Relaxed point defects in RhIrCu2O4 (R-3m)

Each is one defect in a periodic cell, named by the atoms that it adds and removes. Nearby atoms may have rearranged, and its site needn't be the most stable one. Unless it was free, the lattice is the bulk crystal's, which may come from another functional.

One interstitial H atom (Cu24HIr12O48Rh12, charge +1), loosely relaxed in r2SCAN:
97
Lattice="-9.4205 5.4389 0 0 10.8779 0 -1.5701 -0.9065 -11.2224" pbc="T T T"
Rh -6.279 1.816 -11.204
Rh -3.141 1.817 -11.202
Rh -7.851 4.532 -11.203
Rh -9.42 7.25 -11.204
Rh -10.986 9.969 -11.204
Rh -9.416 12.687 -11.201
O -3.142 5.452 -10.256
O -4.696 8.163 -10.276
O -1.595 8.161 -10.265
O -6.269 10.867 -10.255
O -3.147 10.855 -10.266
O -4.711 2.731 -10.236
O -1.568 2.717 -10.231
O -9.436 5.429 -10.246
O -6.275 5.446 -10.246
O -7.84 8.156 -10.247
O -9.409 10.868 -10.236
O -7.848 13.598 -10.23
Cu -4.688 8.164 -8.455
Cu -4.725 2.731 -8.419
Cu -1.552 2.721 -8.416
Cu -9.426 5.44 -8.432
Cu -6.271 5.427 -8.428
Cu -3.144 5.441 -8.44
Cu -7.861 8.164 -8.429
Cu -1.6 8.162 -8.448
Cu -9.412 10.851 -8.419
Cu -6.278 10.876 -8.439
Cu -3.144 10.856 -8.448
Cu -7.824 13.606 -8.414
H -3.143 9.072 -7.557
O -4.717 2.727 -6.575
O -1.562 2.727 -6.574
O -9.428 5.434 -6.591
O -6.284 5.426 -6.582
O -3.14 5.442 -6.596
O -4.791 8.107 -6.605
O -1.49 8.107 -6.601
O -7.862 8.157 -6.584
O -9.415 10.864 -6.576
O -6.272 10.873 -6.594
O -3.14 10.973 -6.599
O -7.836 13.597 -6.573
Ir -3.142 9.061 -5.764
Ir -1.566 0.923 -5.6
Ir -6.279 3.625 -5.581
Ir -3.139 3.629 -5.596
Ir -7.856 6.34 -5.601
Ir -4.724 6.328 -5.605
Ir -1.556 6.328 -5.603
Ir -9.418 9.061 -5.582
Ir -6.299 9.055 -5.607
Ir -7.843 11.778 -5.598
Ir -4.714 11.8 -5.601
Ir -9.402 14.494 -5.603
O -3.141 7.307 -4.704
O -4.661 9.936 -4.705
O -1.622 9.937 -4.71
O -3.14 1.823 -4.609
O -7.852 4.535 -4.605
O -4.703 4.529 -4.604
O -1.574 4.528 -4.605
O -9.415 7.244 -4.605
O -6.29 7.242 -4.614
O -7.846 9.972 -4.605
O -9.409 12.68 -4.613
O -6.284 12.684 -4.604
Cu -1.658 9.918 -2.854
Cu -3.138 1.827 -2.769
Cu -7.84 4.531 -2.766
Cu -4.713 4.526 -2.765
Cu -1.57 4.52 -2.765
Cu -6.29 7.245 -2.772
Cu -9.412 7.26 -2.766
Cu -3.152 7.343 -2.844
Cu -4.633 9.909 -2.844
Cu -7.857 9.97 -2.765
Cu -9.399 12.682 -2.772
Cu -6.291 12.696 -2.765
O -3.14 1.822 -0.956
O -7.846 4.527 -0.952
O -4.713 4.534 -0.951
O -1.566 4.531 -0.951
O -9.422 7.257 -0.953
O -6.281 7.25 -0.956
O -3.144 7.255 -1.011
O -7.849 9.967 -0.95
O -4.707 9.964 -1.012
O -1.576 9.967 -1.025
O -9.41 12.685 -0.957
O -6.281 12.694 -0.95
Rh -3.14 5.447 -0.001
Rh -4.706 8.159 -0.012
Rh -1.575 8.16 -0.029
Rh -6.272 10.872 -0.001
Rh -3.14 10.87 -0.027
Rh -0.009 10.872 -0.015

One interstitial H atom (Cu24HIr12O48Rh12, charge -1), loosely relaxed in r2SCAN:
97
Lattice="-9.4205 5.4389 0 0 10.8779 0 -1.5701 -0.9065 -11.2224" pbc="T T T"
O -4.702 2.718 -10.261
O -1.566 2.716 -10.271
O -6.289 5.434 -10.265
O -3.141 5.448 -10.264
O -9.409 5.451 -10.291
O -1.574 8.147 -10.282
O -7.863 8.157 -10.265
O -4.709 8.161 -10.266
O -9.42 10.89 -10.263
O -6.276 10.879 -10.261
O -3.149 10.886 -10.28
O -7.853 13.604 -10.269
Cu -1.563 2.713 -8.451
Cu -7.849 13.599 -8.452
Cu -4.72 2.697 -8.446
Cu -9.514 5.397 -8.445
Cu -6.291 5.453 -8.45
Cu -3.122 5.455 -8.448
Cu -7.859 8.136 -8.449
Cu -4.703 8.157 -8.449
Cu -1.581 8.266 -8.436
H -1.559 9.964 -8.366
Cu -3.034 10.834 -8.432
Cu -9.441 10.886 -8.448
Cu -6.266 10.903 -8.446
O -4.716 2.715 -6.604
O -1.571 2.715 -6.609
O -6.278 5.448 -6.609
O -3.132 5.435 -6.606
O -9.392 5.461 -6.573
O -1.578 8.124 -6.563
O -7.846 8.159 -6.609
O -4.703 8.164 -6.606
O -9.432 10.878 -6.607
O -6.281 10.891 -6.605
O -3.174 10.895 -6.561
O -7.858 13.604 -6.61
Ir -1.572 0.904 -5.618
Ir -6.285 3.631 -5.629
Ir -3.14 3.62 -5.624
Ir -4.702 6.347 -5.628
Ir -1.573 6.336 -5.599
Ir -7.842 6.352 -5.61
Ir -9.421 9.063 -5.628
Ir -6.277 9.073 -5.628
Ir -3.14 9.067 -5.608
Ir -7.859 11.79 -5.627
Ir -4.721 11.79 -5.596
Ir -9.426 14.507 -5.621
O -3.142 1.816 -4.629
O -7.849 4.533 -4.644
O -4.71 4.531 -4.646
O -1.571 4.505 -4.629
O -3.146 7.247 -4.626
O -9.419 7.255 -4.646
O -6.255 7.267 -4.641
O -7.851 9.976 -4.647
O -4.72 9.972 -4.625
O -1.568 9.974 -4.632
O -9.421 12.691 -4.634
O -6.308 12.706 -4.633
Cu -3.147 1.828 -2.794
Cu -7.863 4.521 -2.812
Cu -4.695 4.519 -2.806
Cu -1.562 4.524 -2.791
Cu -9.446 7.239 -2.815
Cu -3.178 7.242 -2.79
Cu -6.237 7.273 -2.807
Cu -7.855 10.006 -2.807
Cu -4.743 9.951 -2.788
Cu -1.55 9.99 -2.8
Cu -9.409 12.674 -2.799
Cu -6.287 12.706 -2.794
O -3.143 1.817 -0.982
O -7.853 4.534 -1.001
O -4.7 4.527 -0.989
O -1.567 4.55 -0.978
O -3.157 7.249 -0.978
O -9.426 7.25 -1.003
O -6.276 7.256 -0.994
O -7.852 9.994 -0.99
O -4.724 9.965 -0.976
O -1.571 9.976 -0.991
O -9.421 12.692 -0.987
O -6.27 12.694 -0.98
Rh -4.706 2.723 -0.009
Rh -1.568 2.717 -0.02
Rh -9.421 5.441 -0.023
Rh -6.285 5.442 -0.027
Rh -3.142 5.44 -0.009
Rh -7.853 8.157 -0.033
Rh -4.718 8.158 -0.005
Rh -1.569 8.165 -0.021
Rh -9.419 10.886 -0.009
Rh -6.281 10.883 -0.009
Rh -3.137 10.882 -0.015
Rh -7.855 13.605 -0.02
